Relaxed surfaces of Ta7Ga2 (I4/mmm)

Miller indices refer to the conventional cell with roughly a = 3.4 Å, c = 26.7 Å. A slab's termination, or an adsorbate's site, needn't be the most stable one. Unless it was free, the lattice is the bulk crystal's, which may come from another functional.

A (001) slab (2 Ga and 7 Ta atoms), relaxed in r2SCAN:
9
Lattice="3.4273 0 0 0 3.4273 0 0 0 27.0403" pbc="T T F"
Ga 0 0 7.55
Ta 1.714 1.714 8.788
Ta 0 0 10.362
Ta 1.714 1.714 11.921
Ta 0 0 13.52
Ta 1.714 1.714 15.119
Ta 0 0 16.678
Ta 1.714 1.714 18.252
Ga 0 0 19.49
